Relaxed structures from a DFT study of a free-standing 1.07 nm thick (0001) film of Ru (P63/mmc); 5 atomic layers, with 7.9 F atoms/nm² adsorbed in an ordered layer on the top face

They can include metastable forms, forms that only their symmetry keeps from distorting, and reference structures, such as a clean host or a free molecule. Many lattices were held, and may come from another functional.

A film (1 F and 10 Ru atoms), relaxed in PBEsol:
11
Lattice="4.063 2.3458 0 -1.3543 2.3458 0 0 0 23.5" pbc="T T F"
Ru 0.119 3.06 7.521
Ru 2.821 3.057 7.533
Ru 1.466 3.837 9.55
Ru 0.116 1.494 9.559
Ru 0.106 3.051 11.684
Ru 2.829 3.058 11.691
Ru 1.47 3.837 13.81
Ru 0.111 1.491 13.854
Ru 2.77 3.021 15.846
Ru 0.122 3.065 15.851
F 1.667 2.333 17.49

A film (1 F and 10 Ru atoms), relaxed in r2SCAN:
11
Lattice="4.063 2.3458 0 -1.3543 2.3458 0 0 0 23.5" pbc="T T F"
Ru -0.006 3.123 7.493
Ru 2.71 3.127 7.477
Ru -0.006 1.559 9.526
Ru 1.352 3.907 9.538
Ru 0.001 3.127 11.689
Ru 2.698 3.12 11.677
Ru -0.004 1.56 13.827
Ru 1.349 3.905 13.868
Ru -0.049 3.098 15.884
Ru 2.702 3.122 15.887
F -1.208 2.429 17.522

A film (1 F and 10 Ru atoms), relaxed in PBEsol:
11
Lattice="4.063 2.3458 0 -1.3543 2.3458 0 0 0 23.5" pbc="T T F"
Ru 1.378 0.797 7.569
Ru 2.705 3.127 7.578
Ru 0.008 1.569 9.603
Ru 2.718 1.57 9.595
Ru 1.361 0.787 11.729
Ru 2.713 3.131 11.745
Ru 0.015 1.574 13.877
Ru 2.708 1.565 13.878
Ru 1.362 0.787 15.902
Ru 2.729 3.14 15.885
F 1.31 0.757 17.799

A film (1 F and 10 Ru atoms), relaxed in r2SCAN:
11
Lattice="4.063 2.3458 0 -1.3543 2.3458 0 0 0 23.5" pbc="T T F"
Ru 1.38 0.798 7.526
Ru 2.699 3.123 7.536
Ru 0.009 1.57 9.586
Ru 2.719 1.571 9.569
Ru 1.364 0.788 11.727
Ru 2.712 3.13 11.743
Ru 0.015 1.573 13.893
Ru 2.712 1.567 13.895
Ru 1.364 0.788 15.929
Ru 2.73 3.141 15.923
F 1.304 0.754 17.834
